Relaxed point defects in Te4Ga3In (P3m1)

Each is one defect in a periodic cell, named by the atoms that it adds and removes. Nearby atoms may have rearranged, and its site needn't be the most stable one. Unless it was free, the lattice is the bulk crystal's, which may come from another functional.

In in place of one Te atom (Ga21In8Te27, charge +3), relaxed in r2SCAN+rVV10:
56
Lattice="8.2436 7.1392 0 -2.0609 10.7088 0 0 0 17.2414" pbc="T T T"
Te 6.28 8.383 0.001
Ga 6.245 5.904 1.132
Ga 2.139 5.981 1.133
Ga 0.012 9.458 1.13
Ga 4.081 9.573 1.132
Ga 6.128 13.083 1.126
Ga 2.106 13.156 1.126
Ga 0.028 2.394 1.369
Ga 2.063 5.957 3.578
Ga 6.2 5.972 3.576
Ga 0.011 9.547 3.572
Ga 4.138 9.54 3.58
Ga 2.062 13.093 3.573
Ga 6.197 13.087 3.572
Ga 0.02 2.395 3.784
Te 4.148 4.766 4.782
Te 2.085 8.34 4.789
Te 4.145 11.916 4.811
Te 6.214 15.471 4.783
Te 0.023 4.823 4.869
Te 6.164 8.315 4.863
Te 0.074 11.878 4.872
Te -0.018 2.383 8.257
Te 6.189 5.928 8.492
Te 2.04 5.957 8.479
Te -0.02 9.503 8.508
Te 4.077 9.519 8.518
Te 2.039 13.102 8.518
Te 6.1 13.07 8.499
Ga -0.026 4.685 9.555
Ga 6.246 8.357 9.564
Ga -0.089 11.935 9.597
Ga 4.115 4.783 9.736
Ga 2.044 8.311 9.755
Ga 4.078 11.879 9.795
Ga 6.187 15.432 9.751
In -0.065 4.564 12.208
In 6.404 8.424 12.225
In 4.124 4.873 12.343
In -0.227 12.041 12.266
In 2.025 8.304 12.362
In 4.005 11.837 12.404
In 6.242 15.388 12.361
Te 1.895 5.834 13.805
Te 6.277 6.04 13.783
Te 4.241 9.382 13.798
Te -0.027 9.643 13.814
Te 6.199 12.932 13.818
Te 1.912 13.164 13.792
In 0.024 2.362 14.996
Te 4.177 4.795 17.105
Te 2.092 8.33 17.097
Te 4.112 11.904 17.089
Te 6.224 15.441 17.103
Te 0.035 4.689 17.226
Te -0.035 11.938 17.225

In in place of one Te atom (Ga21In8Te27, charge -1), relaxed in r2SCAN+rVV10:
56
Lattice="8.2436 7.1392 0 -2.0609 10.7088 0 0 0 17.2414" pbc="T T T"
Te 0.039 4.741 0.034
Te 0.047 11.877 0.026
Te 6.202 8.298 0.057
Ga 0.02 9.478 1.246
Ga 2.105 13.094 1.247
Ga 6.188 13.085 1.249
Ga 0.023 2.358 1.279
Ga 2.108 5.934 1.259
Ga 6.213 5.902 1.271
Ga 4.117 9.521 1.257
Ga 0.033 2.353 3.707
Ga 2.101 5.923 3.692
Ga 6.218 5.908 3.704
Ga 0.031 9.499 3.683
Ga 4.145 9.511 3.688
Ga 2.097 13.078 3.685
Ga 6.208 13.076 3.686
Te 0.038 4.74 4.924
Te 2.108 8.305 4.925
Te 6.214 8.303 4.923
Te 0.058 11.874 4.925
Te 4.168 11.882 4.937
Te 6.241 15.444 4.949
Te 4.164 4.73 4.953
Te 0.032 2.342 8.246
Te 2.061 5.92 8.354
Te 6.184 5.955 8.384
Te -0.024 9.524 8.399
Te 4.048 9.536 8.367
Te 2.056 13.127 8.428
Te 6.141 13.092 8.395
Ga -0.002 4.686 9.553
Ga 2.027 8.281 9.604
Ga 6.205 8.377 9.553
Ga 4.146 4.797 9.665
Ga 4.1 11.891 9.661
Ga 6.191 15.469 9.655
Ga 0.01 11.917 9.761
In -0.25 4.21 12.117
In 6.331 8.879 12.126
In 1.918 8.183 12.206
In 4.178 4.948 12.292
In 4.018 11.868 12.278
In 6.201 15.509 12.269
In 1.791 1.572 12.411
Te 1.789 5.685 13.618
Te 6.323 6.36 13.605
Te 3.978 9.407 13.671
Te 0.029 9.642 13.661
Te 6.171 13.049 13.651
Te 2.134 13.258 13.751
In -0.088 2.277 14.62
Te 4.169 4.753 17.229
Te 2.096 8.296 17.232
Te 4.157 11.882 17.227
Te 6.216 15.449 17.221

In in place of one Te atom (Ga21In8Te27, charge -3), loosely relaxed in r2SCAN+rVV10:
56
Lattice="8.2436 7.1392 0 -2.0609 10.7088 0 0 0 17.2414" pbc="T T T"
Te 6.224 8.297 0.019
Ga 2.079 5.919 1.225
Ga 0.009 9.491 1.241
Ga 4.118 9.497 1.24
Ga 2.095 13.069 1.248
Ga 6.216 13.062 1.24
Ga 0.019 2.389 1.257
Ga 6.219 5.894 1.266
Ga 0.028 2.395 3.702
Ga 2.109 5.94 3.684
Ga 6.215 5.942 3.712
Ga 0.017 9.504 3.692
Ga 4.125 9.546 3.689
Ga 2.102 13.106 3.702
Ga 6.175 13.081 3.702
Te 0.035 4.779 4.936
Te 2.095 8.33 4.943
Te 6.21 8.346 4.924
Te 0.045 11.901 4.928
Te 4.184 4.762 4.987
Te 4.137 11.897 4.999
Te 6.221 15.476 4.977
Te 0.003 2.348 8.282
Te 2.054 5.932 8.347
Te 6.161 5.949 8.38
Te -0.039 9.511 8.376
Te 4.058 9.537 8.352
Te 2.032 13.1 8.374
Te 6.141 13.079 8.404
Ga 0.007 4.694 9.637
Ga 4.116 4.756 9.63
Ga 2.036 8.303 9.585
Ga 6.197 8.371 9.65
Ga 4.076 11.894 9.634
Ga 6.169 15.473 9.638
Ga -0.017 11.909 9.744
In -0.06 4.156 12.227
In 1.96 8.251 12.185
In 6.17 15.498 12.249
In 4.136 4.827 12.251
In 6.454 8.778 12.268
In 4.069 11.874 12.253
In 1.754 1.592 12.385
Te 1.904 5.832 13.628
Te 6.197 6.182 13.598
Te -0.002 9.64 13.613
Te 6.219 13.049 13.606
Te 4.006 9.451 13.667
Te 2.116 13.163 13.749
In -0.056 2.252 14.675
Te 0.036 4.727 17.162
Te 4.177 4.754 17.233
Te 2.071 8.318 17.214
Te 0.025 11.889 17.238
Te 4.159 11.888 17.233
Te 6.215 15.452 17.219

In in place of one Te atom (Ga21In8Te27, charge +2, atomic moments summing to 0.6 μB), relaxed in r2SCAN+rVV10:
56
Lattice="8.2436 7.1392 0 -2.0609 10.7088 0 0 0 17.2414" pbc="T T T"
Te 0.067 4.698 0.058
Te 6.269 8.334 0.083
Te 0.035 11.886 0.086
Ga 6.262 5.87 1.217
Ga 2.167 5.959 1.21
Ga 0.038 9.421 1.217
Ga 4.102 9.546 1.223
Ga 2.149 13.134 1.214
Ga 6.168 13.073 1.2
Ga 0.049 2.368 1.4
Ga 2.111 5.935 3.649
Ga 6.218 13.072 3.643
Ga 6.227 5.926 3.657
Ga 0.041 9.5 3.655
Ga 4.153 9.518 3.666
Ga 2.11 13.079 3.657
Ga 0.044 2.366 3.814
Te 4.176 4.741 4.89
Te 0.053 4.791 4.915
Te 2.114 8.307 4.889
Te 6.196 8.289 4.917
Te 0.097 11.857 4.915
Te 4.182 11.891 4.903
Te 6.242 15.442 4.885
Te -0.05 2.416 8.176
Te 2.008 5.987 8.403
Te 6.16 5.952 8.406
Te -0.068 9.531 8.424
Te 4.032 9.558 8.431
Te 6.083 13.093 8.434
Te 2.016 13.152 8.446
Ga -0.049 4.716 9.522
Ga 6.201 8.383 9.486
Ga -0.111 11.971 9.514
Ga 4.09 4.833 9.673
Ga 2.001 8.344 9.663
Ga 4.048 11.915 9.72
Ga 6.15 15.458 9.684
In 6.457 8.553 12.12
In -0.116 4.368 12.151
In -0.306 12.133 12.162
In 4.106 4.947 12.285
In 1.978 8.32 12.273
In 3.955 11.87 12.334
In 6.212 15.4 12.296
Te 1.816 5.835 13.693
Te 6.276 6.133 13.694
Te 4.212 9.398 13.694
Te -0.061 9.706 13.714
Te 6.182 12.928 13.724
Te 1.866 13.215 13.715
In 0.085 2.264 15.05
Te 4.202 4.764 17.168
Te 2.118 8.308 17.168
Te 4.149 11.881 17.167
Te 6.248 15.429 17.162

Ga in place of one Te atom (Ga22In7Te27, charge +1), relaxed in r2SCAN+rVV10:
56
Lattice="8.2436 7.1392 0 -2.0609 10.7088 0 0 0 17.2414" pbc="T T T"
Te 0.045 4.742 0.083
Te 6.222 8.312 0.096
Ga 6.227 5.867 1.249
Ga 2.152 5.975 1.245
Ga 0.028 9.505 1.207
Ga 2.069 13.089 1.206
Ga 0.053 2.352 1.32
Ga 4.107 9.544 1.254
Ga 6.164 13.091 1.251
Ga 0.037 9.507 3.645
Ga 2.089 13.072 3.647
Ga 0.045 2.357 3.74
Ga 2.101 5.943 3.682
Ga 6.217 5.923 3.685
Ga 4.136 9.527 3.688
Ga 6.194 13.085 3.686
Te 4.166 4.729 4.908
Te 0.041 4.766 4.905
Te 2.097 8.319 4.913
Te 6.205 8.304 4.905
Te 0.073 11.864 4.917
Te 4.15 11.898 4.93
Te 6.243 15.464 4.913
Te -0.011 2.38 8.181
Te 6.194 5.94 8.416
Te 2.045 5.958 8.397
Te -0.021 9.535 8.442
Te 4.096 9.516 8.441
Te 6.137 13.075 8.428
Te 2.028 13.137 8.455
Ga -0.007 4.677 9.539
Ga 6.26 8.36 9.571
Ga -0.085 11.964 9.613
Ga 4.126 4.816 9.683
Ga 2.047 8.319 9.658
Ga 4.078 11.896 9.684
Ga 6.194 15.44 9.667
In 0.006 4.341 12.146
In 1.675 1.454 12.249
In 6.659 8.515 12.174
In 4.173 4.919 12.292
In 1.973 8.276 12.269
In 3.974 11.854 12.295
In 6.275 15.435 12.283
Te 4.28 9.368 13.637
Te 1.89 5.817 13.725
Te 6.328 6.089 13.727
Te 0.001 9.693 13.742
Te 6.226 12.908 13.678
Te 1.898 13.182 13.706
Ga 7.066 10.172 14.962
Te 4.172 4.757 17.198
Te 2.11 8.324 17.2
Te 0.008 11.899 17.217
Te 4.146 11.891 17.208
Te 6.232 15.439 17.203

Ga in place of one Te atom (Ga22In7Te27, charge +3), loosely relaxed in r2SCAN+rVV10:
56
Lattice="8.2436 7.1392 0 -2.0609 10.7088 0 0 0 17.2414" pbc="T T T"
Ga 6.27 5.887 1.111
Ga 2.154 5.961 1.1
Ga 0.037 9.442 1.101
Ga 4.105 9.556 1.107
Ga 2.124 13.148 1.099
Ga 6.162 13.061 1.082
Ga 0.046 2.383 1.344
Ga 2.077 5.944 3.547
Ga 0.038 9.526 3.546
Ga 2.08 13.082 3.549
Ga 6.22 13.077 3.531
Ga 6.221 5.956 3.557
Ga 4.165 9.522 3.556
Ga 0.038 2.387 3.764
Te 0.038 4.814 4.846
Te 4.163 4.755 4.758
Te 2.112 8.322 4.766
Te 6.188 8.299 4.844
Te 0.093 11.86 4.841
Te 4.173 11.904 4.774
Te 6.24 15.455 4.76
Te -0.037 2.393 8.287
Te 2.01 5.971 8.509
Te 6.174 5.951 8.522
Te -0.051 9.53 8.546
Te 4.06 9.534 8.548
Te 6.087 13.082 8.523
Te 2.008 13.122 8.555
Ga -0.048 4.694 9.597
Ga 6.226 8.374 9.611
Ga -0.112 11.958 9.653
Ga 4.099 4.808 9.757
Ga 2.022 8.328 9.767
Ga 4.055 11.9 9.814
Ga 6.163 15.441 9.778
In -0.106 4.445 12.247
In 6.497 8.527 12.272
In -0.36 12.129 12.324
In 4.107 4.908 12.369
In 2.004 8.316 12.376
In 3.959 11.855 12.424
In 6.227 15.39 12.387
Te 1.844 5.836 13.785
Te 6.268 6.087 13.772
Te 4.237 9.394 13.79
Te -0.043 9.684 13.803
Te 6.176 12.924 13.813
Te 1.862 13.186 13.796
Ga 0.049 2.287 15.167
Te 4.201 4.784 17.075
Te 2.117 8.313 17.068
Te 4.126 11.89 17.066
Te 6.246 15.43 17.074
Te 0.063 4.666 17.174
Te 6.303 8.362 17.21
Te -0.016 11.921 17.199

Ga in place of one Te atom (Ga22In7Te27, charge -3), loosely relaxed in r2SCAN+rVV10:
56
Lattice="8.2436 7.1392 0 -2.0609 10.7088 0 0 0 17.2414" pbc="T T T"
Te 0.038 4.796 0.073
Te 4.165 4.766 0.051
Te 2.1 8.311 0.065
Te 6.229 8.342 0.068
Te 4.2 11.878 0.068
Te 6.179 15.432 0.065
Ga 0.359 2.204 1.021
Ga -0.012 9.898 0.996
Ga 1.79 12.884 1.003
Ga 2.104 5.951 1.257
Ga 6.194 5.958 1.253
Ga 4.144 9.507 1.254
Ga 6.211 13.083 1.3
Ga 0.055 2.367 3.508
Ga 0.005 9.559 3.486
Ga 2.054 13.066 3.504
Ga 6.202 5.945 3.691
Ga 2.094 5.951 3.692
Ga 4.148 9.517 3.691
Ga 6.208 13.08 3.728
Te 0.056 4.735 4.924
Te 4.161 4.733 4.918
Te 2.068 8.348 4.897
Te 6.241 8.334 4.904
Te 0.037 11.892 4.903
Te 4.141 11.893 4.931
Te 6.236 15.483 4.916
Te -0.018 2.38 8.422
Te 2.008 5.957 8.429
Te 6.156 5.964 8.437
Te -0.017 9.565 8.432
Te 2.008 13.084 8.444
Te 4.111 9.558 8.453
Te 6.108 13.109 8.457
Ga -0.045 4.756 9.694
Ga 4.094 4.765 9.686
Ga 6.186 8.345 9.693
Ga 2.047 8.351 9.682
Ga -0.026 11.923 9.75
Ga 4.077 11.924 9.744
Ga 6.193 15.497 9.699
In -0.076 4.676 12.318
In 4.107 4.686 12.302
In 1.99 8.337 12.298
In 6.19 8.37 12.309
In 6.232 15.479 12.322
In -0.028 11.906 12.397
In 4.036 11.954 12.368
Te 2.01 5.931 13.742
Te 6.156 5.944 13.748
Te 4.082 9.51 13.777
Te 6.149 13.097 13.822
Te -0.04 2.359 13.929
Te -0.014 9.52 13.911
Te 1.992 13.095 13.965
Ga 0.044 11.904 16.753

Ga in place of one Te atom (Ga22In7Te27, charge +2, atomic moments summing to 0.6 μB), relaxed in r2SCAN+rVV10:
56
Lattice="8.2436 7.1392 0 -2.0609 10.7088 0 0 0 17.2414" pbc="T T T"
Te 0.053 4.692 0.005
Te 6.276 8.364 0.018
Te 0.003 11.918 0.025
Ga 6.25 5.892 1.148
Ga 2.153 5.967 1.152
Ga 0.029 9.442 1.154
Ga 4.096 9.557 1.156
Ga 6.155 13.072 1.154
Ga 2.127 13.151 1.157
Ga 0.036 2.384 1.379
Ga 2.093 5.944 3.592
Ga 6.211 5.946 3.59
Ga 0.037 9.512 3.593
Ga 4.15 9.516 3.598
Ga 2.082 13.097 3.599
Ga 6.223 13.079 3.596
Ga 0.037 2.385 3.791
Te 4.164 4.761 4.841
Te 2.107 8.317 4.834
Te 4.165 11.899 4.825
Te 6.229 15.462 4.824
Te 0.051 4.807 4.892
Te 6.188 8.294 4.881
Te 0.087 11.86 4.882
Te -0.041 2.399 8.244
Te 6.169 5.943 8.463
Te 2.015 5.974 8.457
Te -0.052 9.523 8.475
Te 4.054 9.539 8.469
Te 2.016 13.134 8.48
Te 6.095 13.081 8.461
Ga -0.046 4.706 9.574
Ga 6.21 8.37 9.562
Ga -0.094 11.954 9.599
Ga 4.1 4.81 9.719
Ga 2.02 8.337 9.709
Ga 4.057 11.905 9.746
Ga 6.164 15.438 9.727
In -0.082 4.383 12.211
In 6.485 8.501 12.205
In 4.12 4.913 12.331
In 2.01 8.325 12.315
In -0.382 12.145 12.252
In 6.243 15.37 12.338
In 3.966 11.859 12.353
Te 1.849 5.846 13.731
Te 6.291 6.079 13.74
Te 4.243 9.397 13.735
Te -0.045 9.694 13.746
Te 1.862 13.179 13.739
Te 6.192 12.905 13.764
Ga 0.071 2.318 15.212
Te 4.188 4.779 17.113
Te 2.109 8.317 17.114
Te 4.129 11.896 17.122
Te 6.239 15.425 17.123

Te in place of one In atom (Ga21In6Te29, charge +1), loosely relaxed in r2SCAN+rVV10:
56
Lattice="8.2436 7.1392 0 -2.0609 10.7088 0 0 0 17.2414" pbc="T T T"
Te 4.153 4.736 0
Te 6.24 8.338 0.012
Te 0.028 11.904 0.002
Te 4.123 11.891 0.006
Te 6.213 15.459 0.01
Ga 2.069 5.944 1.21
Ga 6.201 5.945 1.235
Ga 0.026 9.52 1.225
Ga 4.139 9.508 1.237
Ga 6.191 13.073 1.227
Ga 0.032 2.383 1.267
Ga 2.063 13.08 1.264
Ga 2.07 5.94 3.648
Ga 0.019 2.378 3.698
Ga 6.197 5.942 3.67
Ga 0.018 9.51 3.66
Ga 4.14 9.511 3.674
Ga 2.074 13.077 3.695
Ga 6.197 13.071 3.663
Te 0.032 4.762 4.918
Te 4.142 4.755 4.908
Te 2.088 8.311 4.902
Te 6.211 8.315 4.918
Te 0.027 11.876 4.933
Te 4.155 11.884 4.92
Te 6.215 15.451 4.895
Te -0.116 2.458 8.416
Te 6.18 5.916 8.357
Te 4.066 9.467 8.372
Te 6.15 13.116 8.399
Te 2.039 5.941 8.524
Te -0.034 9.364 8.461
Te 2.094 13.142 8.456
Ga -0.048 11.807 9.233
Ga 6.124 8.261 9.608
Ga 4.174 11.823 9.607
Ga -0.059 4.842 9.77
Ga 4.158 4.841 9.758
Ga 2.111 8.308 9.811
Ga 6.081 15.434 9.778
Te 2.005 2.364 11.626
In 6.098 8.215 12.213
In 4.21 11.816 12.196
In 4.206 4.928 12.384
In -0.163 4.974 12.396
In 2.006 8.432 12.43
In 6.249 15.602 12.393
Te 1.973 12.995 13.532
Te 0.016 2.352 13.586
Te 2.024 5.973 13.846
Te 4.215 9.54 13.821
Te 0.001 9.708 13.785
Te 5.984 13.196 13.882
Te 6.213 6.013 13.951
Te 0.019 4.734 17.225
Te 2.098 8.326 17.225

Te in place of one In atom (Ga21In6Te29, charge -1), relaxed in r2SCAN+rVV10:
56
Lattice="8.2436 7.1392 0 -2.0609 10.7088 0 0 0 17.2414" pbc="T T T"
Te 0.016 4.78 0.007
Te 0.037 11.898 0.034
Te 4.139 11.894 -0.002
Te 6.19 15.46 -0.001
Ga -0.005 2.387 1.219
Ga 6.188 5.935 1.244
Ga 2.075 5.951 1.224
Ga 0.015 9.496 1.222
Ga 4.132 9.5 1.227
Ga 6.181 13.094 1.246
Ga 2.085 13.082 1.269
Ga 2.086 5.964 3.649
Ga 0.012 2.392 3.651
Ga 6.209 5.951 3.669
Ga 0.024 9.495 3.658
Ga 4.151 9.509 3.656
Ga 2.104 13.097 3.697
Ga 6.209 13.086 3.677
Te 0.051 4.763 4.908
Te 4.152 4.784 4.911
Te 2.107 8.325 4.915
Te 6.225 8.328 4.91
Te 0.03 11.887 4.883
Te 4.177 11.873 4.922
Te 6.214 15.463 4.921
Te 2.321 13.247 8.128
Te -0.035 2.464 8.323
Te 0.087 9.469 8.275
Te 6.249 6.052 8.514
Te 4.185 9.487 8.522
Te 6.262 13.171 8.49
Te 2.042 5.952 8.568
Ga 0.253 11.977 9.111
Ga 4.174 11.944 9.594
Ga 4.194 4.753 9.667
Ga 6.287 15.578 9.734
Ga -0.002 4.723 9.839
Ga 2.07 8.377 9.772
Ga 6.327 8.39 9.826
Te 1.687 1.81 11.522
In 4.002 11.903 12.18
In 4.055 4.692 12.265
In 1.87 8.464 12.386
In 6.296 15.669 12.354
In -0.154 4.64 12.482
In 6.288 8.414 12.474
Te 1.625 12.846 13.437
Te 2.007 5.968 13.708
Te 4.059 9.579 13.731
Te 5.942 13.209 13.705
Te 6.088 5.915 13.753
Te -0.054 9.524 14.054
Te -0.226 2.495 14.262
Te 4.144 4.732 17.236
Te 2.095 8.316 17.215
Te 6.195 8.3 17.239

Te in place of one In atom (Ga21In6Te29, charge -3), loosely relaxed in r2SCAN+rVV10:
56
Lattice="8.2436 7.1392 0 -2.0609 10.7088 0 0 0 17.2414" pbc="T T T"
Te 0.006 11.895 0.031
Ga -0.038 2.402 1.2
Ga 6.182 5.939 1.227
Ga 2.063 5.983 1.224
Ga -0.011 9.481 1.197
Ga 4.119 9.497 1.224
Ga 2.089 13.096 1.2
Ga 6.174 13.103 1.206
Ga -0.038 2.405 3.637
Ga 2.054 5.992 3.645
Ga -0.008 9.486 3.638
Ga 2.089 13.105 3.636
Ga 6.166 13.103 3.639
Ga 6.18 5.949 3.65
Ga 4.111 9.515 3.652
Te 0.006 11.902 4.832
Te 0.003 4.791 4.885
Te 4.12 4.779 4.89
Te 2.071 8.342 4.936
Te 6.177 8.321 4.909
Te 4.144 11.891 4.909
Te 6.179 15.465 4.92
Te -0.166 2.519 8.088
Te 2.216 13.216 8.108
Te 0.014 9.526 8.247
Te 2.024 5.997 8.555
Te 6.208 6.036 8.575
Te 4.103 9.583 8.633
Te 6.133 13.184 8.617
Ga 0.002 12.082 9.082
Ga -0.035 4.671 9.719
Ga 4.136 4.69 9.686
Ga 6.332 8.46 9.748
Ga 1.961 8.427 9.782
Ga 3.979 12.036 9.806
Ga 6.301 15.628 9.801
Te -0.086 12.417 11.528
In 0.113 4.325 12.326
In 3.927 4.293 12.271
In 1.863 8.449 12.399
In 6.518 8.398 12.368
In 6.395 15.63 12.429
In 3.924 12.038 12.458
Te 6.074 5.893 13.498
Te 2.047 5.904 13.629
Te 4.155 9.488 13.6
Te 6.286 13.075 13.559
Te 0.03 9.595 14.101
Te -0.181 2.42 14.346
Te 2.257 13.188 14.33
Te 0.015 4.797 17.219
Te 4.119 4.789 17.226
Te 2.079 8.332 17.18
Te 6.171 8.299 17.215
Te 4.156 11.868 17.212
Te 6.168 15.465 17.179

Te in place of one In atom (Ga21In6Te29, charge -2, atomic moments summing to 0.6 μB), relaxed in r2SCAN+rVV10:
56
Lattice="8.2436 7.1392 0 -2.0609 10.7088 0 0 0 17.2414" pbc="T T T"
Te 0.022 11.897 0.039
Ga -0.02 2.402 1.205
Ga 6.187 5.939 1.219
Ga 2.073 5.967 1.209
Ga 0.007 9.484 1.202
Ga 4.131 9.506 1.208
Ga 2.094 13.096 1.219
Ga 6.179 13.099 1.205
Ga -0.01 2.403 3.638
Ga 6.197 5.95 3.644
Ga 2.081 5.976 3.634
Ga 0.01 9.49 3.639
Ga 4.137 9.526 3.638
Ga 6.185 13.1 3.638
Ga 2.106 13.106 3.65
Te 0.027 11.898 4.841
Te 0.029 4.789 4.879
Te 4.143 4.78 4.893
Te 2.099 8.335 4.906
Te 6.2 8.325 4.893
Te 4.165 11.888 4.909
Te 6.197 15.465 4.909
Te 2.231 13.212 8.134
Te -0.122 2.489 8.185
Te 0.028 9.474 8.24
Te 2.033 5.964 8.594
Te 6.209 6.016 8.564
Te 4.123 9.531 8.593
Te 6.173 13.158 8.576
Ga 0.071 12.005 9.127
Ga 4.153 4.681 9.708
Ga 4.042 11.984 9.721
Ga -0.022 4.666 9.778
Ga 1.984 8.407 9.776
Ga 6.321 8.416 9.773
Ga 6.292 15.589 9.765
Te 1.842 1.677 11.589
In 4.049 4.571 12.313
In 3.941 12 12.342
In -0.016 4.491 12.404
In 6.413 8.428 12.405
In 1.865 8.495 12.391
In 6.367 15.66 12.39
Te 6.133 13.146 13.64
Te 6.127 5.941 13.671
Te 2.023 5.968 13.656
Te 4.126 9.535 13.663
Te 1.908 13.022 13.951
Te -0.008 9.517 14.13
Te -0.168 2.452 14.293
Te 0.021 4.788 17.214
Te 4.138 4.763 17.209
Te 2.096 8.325 17.186
Te 6.191 8.307 17.214
Te 4.149 11.891 17.2
Te 6.183 15.467 17.196

Te in place of one Ga atom (Ga20In7Te29, charge +1), relaxed in r2SCAN+rVV10:
56
Lattice="8.2436 7.1392 0 -2.0609 10.7088 0 0 0 17.2414" pbc="T T T"
Te 0.037 4.747 0.006
Te 4.152 4.744 0.016
Te 2.091 8.326 0.014
Te 6.234 8.336 0.016
Te 4.152 11.904 0.016
Te 6.231 15.469 0.017
Ga 2.079 5.946 1.246
Ga 6.204 5.949 1.235
Ga 4.146 9.521 1.241
Ga 6.211 13.085 1.244
Ga 0.039 2.378 1.259
Ga 0.028 9.535 1.257
Ga 2.07 13.079 1.26
Ga 0.028 2.379 3.695
Ga 2.082 5.948 3.677
Ga 6.202 5.953 3.665
Ga 0.026 9.525 3.692
Ga 4.147 9.521 3.674
Ga 2.082 13.08 3.697
Ga 6.208 13.085 3.677
Te 0.037 4.76 4.919
Te 4.161 4.758 4.915
Te 2.103 8.325 4.915
Te 6.216 8.325 4.914
Te 4.166 11.891 4.923
Te 6.21 15.468 4.905
Te 0.036 11.895 4.962
Te -0.5 2.649 8.421
Te 2.105 5.86 8.392
Te 6.184 6.053 8.351
Te -0.073 9.025 8.382
Te 3.967 9.488 8.38
Te 2.47 13.212 8.407
Te 6.195 13.189 8.375
Te -0.037 11.936 9.155
Ga -0.025 4.94 9.718
Ga 4.22 4.862 9.682
Ga 2.078 8.19 9.736
Ga 5.967 8.319 9.734
Ga 4.294 11.792 9.71
Ga 6.002 15.467 9.748
In -0.016 11.897 12.1
In 4.142 4.847 12.287
In -0.023 4.884 12.31
In 2.102 8.272 12.334
In 6.063 8.276 12.33
In 4.236 11.832 12.307
In 6.062 15.433 12.345
Te -0.004 2.375 13.576
Te -0.039 9.566 13.621
Te 2.04 13.061 13.563
Te 2.058 5.923 13.857
Te 6.145 5.959 13.903
Te 4.081 9.523 13.88
Te 6.166 13.096 13.892
Te 0.035 11.898 17.235

Te in place of one Ga atom (Ga20In7Te29, charge -1), loosely relaxed in r2SCAN+rVV10:
56
Lattice="8.2436 7.1392 0 -2.0609 10.7088 0 0 0 17.2414" pbc="T T T"
Te 0.069 4.763 0.012
Te 4.169 4.77 0.01
Te 2.122 8.314 0.006
Te 6.244 8.32 0.015
Te 0.051 11.885 0.029
Te 4.2 11.867 0.008
Ga 6.228 5.937 1.243
Ga 2.122 13.084 1.232
Ga 0.037 2.387 1.263
Ga 2.109 5.956 1.265
Ga 0.04 9.491 1.26
Ga 4.169 9.5 1.262
Ga 6.229 13.077 1.255
Ga 0.027 2.372 3.694
Ga 6.214 5.915 3.665
Ga 2.107 5.954 3.686
Ga 0.031 9.495 3.698
Ga 4.148 9.501 3.69
Ga 2.098 13.056 3.663
Ga 6.203 13.081 3.685
Te 4.169 4.721 4.915
Te 0.054 4.771 4.899
Te 2.115 8.316 4.945
Te 6.216 8.286 4.9
Te 0.047 11.885 4.921
Te 4.165 11.878 4.939
Te 6.211 15.45 4.927
Te 7.722 9.797 7.874
Te -0.096 9.432 8.214
Te 6.129 6.044 8.373
Te 2.023 5.905 8.452
Te 3.911 9.54 8.481
Te 5.932 13.215 8.479
Te 1.935 13.052 8.611
Ga -0.157 4.691 9.477
Ga 6.166 8.472 9.478
Ga 1.812 8.345 9.58
Ga 6.182 15.623 9.583
Ga 4.156 4.812 9.658
Ga 4.056 11.863 9.777
Te 1.853 2.01 10.358
In -0.017 4.711 12.095
In 6.285 8.406 12.102
In 2.016 8.315 12.17
In 6.217 15.574 12.187
In 4.185 4.756 12.262
In 4.14 11.908 12.368
In 0.213 12.011 12.974
Te 2.02 5.903 13.641
Te 6.234 6.076 13.686
Te 4.128 9.444 13.672
Te 6.258 13.162 13.678
Te -0.1 2.478 13.871
Te 0.037 9.43 13.875
Te 2.361 13.29 14.08
Te 6.235 15.447 17.239

Te in place of one Ga atom (Ga20In7Te29, charge -3), loosely relaxed in r2SCAN+rVV10:
56
Lattice="8.2436 7.1392 0 -2.0609 10.7088 0 0 0 17.2414" pbc="T T T"
Te 4.145 4.761 0.014
Te 2.136 8.303 0.028
Te 6.215 8.301 0.009
Te 6.19 15.451 0.026
Te 0.041 4.799 0.056
Te 0.039 11.887 0.096
Ga -0.008 2.397 1.271
Ga 6.184 5.941 1.274
Ga 2.104 5.955 1.307
Ga 0.029 9.463 1.269
Ga 4.169 9.513 1.273
Ga 2.128 13.094 1.275
Ga 6.177 13.081 1.279
Ga -0.01 2.376 3.708
Ga 2.083 5.941 3.725
Ga 6.164 5.923 3.695
Ga 0.014 9.476 3.707
Ga 4.146 9.503 3.701
Ga 2.101 13.07 3.715
Ga 6.17 13.06 3.709
Te 0.021 4.762 4.944
Te 6.198 8.293 4.942
Te 0.025 11.88 4.905
Te 6.177 15.445 4.929
Te 4.138 4.736 4.972
Te 2.107 8.319 4.958
Te 4.15 11.865 4.985
Te -0.233 2.477 7.95
Te -0.059 9.272 7.945
Te 1.977 13.074 8.247
Te 6.16 5.988 8.406
Te 3.918 9.523 8.406
Te 6.116 12.999 8.39
Te 2.032 5.916 8.489
Ga 6.173 8.492 9.423
Ga 6.284 15.427 9.425
Ga -0.039 4.543 9.501
Ga 4.146 4.611 9.501
Ga 3.931 11.962 9.539
Ga 1.786 8.401 9.551
Te -0.705 11.539 10.832
In 6.65 8.464 12
In 6.525 15.908 11.984
In 0.007 4.612 12.147
In 4.231 4.73 12.1
In 4.112 11.964 12.149
In 1.965 8.465 12.177
In 0.013 11.959 13.369
Te 6.233 13.245 13.44
Te 2.111 5.952 13.508
Te 6.31 6.059 13.472
Te 4.208 9.507 13.483
Te 2.336 13.288 13.968
Te -0.218 2.61 14.2
Te 0.106 9.3 14.184
Te 4.169 11.872 17.233
